Relaxed crystal structures

TiNb5C3 (P31m), relaxed in r2SCAN:
{"group": "P31m", "cell": {"a": 5.399, "c": 4.962}, "sites": [["Ti", "1a", 0, 0, 0.243], ["Nb", "2b", "1/3", "2/3", 0.2497], ["Nb", "3c", 0.6688, 0, 0.7472], ["C", "3c", 0.3338, 0, 0.0007]]}

Nb5VC3 (P31m), relaxed in r2SCAN:
{"group": "P31m", "cell": {"a": 5.36, "c": 4.922}, "sites": [["V", "1a", 0, 0, 0.243], ["Nb", "2b", "1/3", "2/3", 0.2644], ["Nb", "3c", 0.6694, 0, 0.7573], ["C", "3c", 0.3289, 0, 0.0161]]}

Ta5Nb3C4 (P3m1), relaxed in r2SCAN:
{"group": "P3m1", "cell": {"a": 6.238, "c": 4.957}, "sites": [["C", "1a", 0, 0, 0], ["C", "3d", 0.4992, 0.5008, 0.0013], ["Ta", "1b", "1/3", "2/3", 0.2553], ["Nb", "3d", 0.8335, 0.1665, 0.2556], ["Ta", "1c", "2/3", "1/3", 0.7535], ["Ta", "3d", 0.1667, 0.8333, 0.7505]]}

Ta5Nb3C4 (Pm), relaxed in r2SCAN:
{"group": "Pm", "cell": {"a": 10.932, "b": 3.079, "c": 4.948, "beta": 90.15}, "sites": [["Ta", "1a", 0.5453, 0, 0.2494], ["Ta", "1b", 0.9553, 0.5, 0.7519], ["Ta", "1b", 0.4544, 0.5, 0.7502], ["Ta", "1a", 0.0457, 0, 0.2527], ["Ta", "1a", 0.2046, 0, 0.7663], ["Nb", "1b", 0.2959, 0.5, 0.2649], ["Nb", "1b", 0.7963, 0.5, 0.2368], ["Nb", "1a", 0.7041, 0, 0.7365], ["C", "1a", 0.3777, 0, 0.0075], ["C", "1b", 0.1231, 0.5, 0.5113], ["C", "1b", 0.6225, 0.5, 0.9929], ["C", "1a", 0.8778, 0, 0.4943]]}

Ta5Nb3C4 (P21/m), relaxed in r2SCAN:
{"group": "P2_1/m", "cell": {"a": 21.76, "b": 3.094, "c": 4.953, "beta": 90.07}, "sites": [["Nb", "2e", 0.2721, 0.25, 0.2675], ["Nb", "2e", 0.7731, 0.25, 0.2323], ["Nb", "2e", 0.5218, 0.25, 0.2501], ["Ta", "2e", 0.0214, 0.25, 0.2469], ["Ta", "2e", 0.1028, 0.25, 0.7587], ["Ta", "2e", 0.3527, 0.25, 0.7559], ["Ta", "2e", 0.6035, 0.25, 0.7414], ["Ta", "2e", 0.8536, 0.25, 0.744], ["C", "2e", 0.1858, 0.25, 0.5119], ["C", "2e", 0.4366, 0.25, 0.0044], ["C", "2e", 0.6864, 0.25, -0.012], ["C", "2e", 0.9378, 0.25, 0.4973]]}
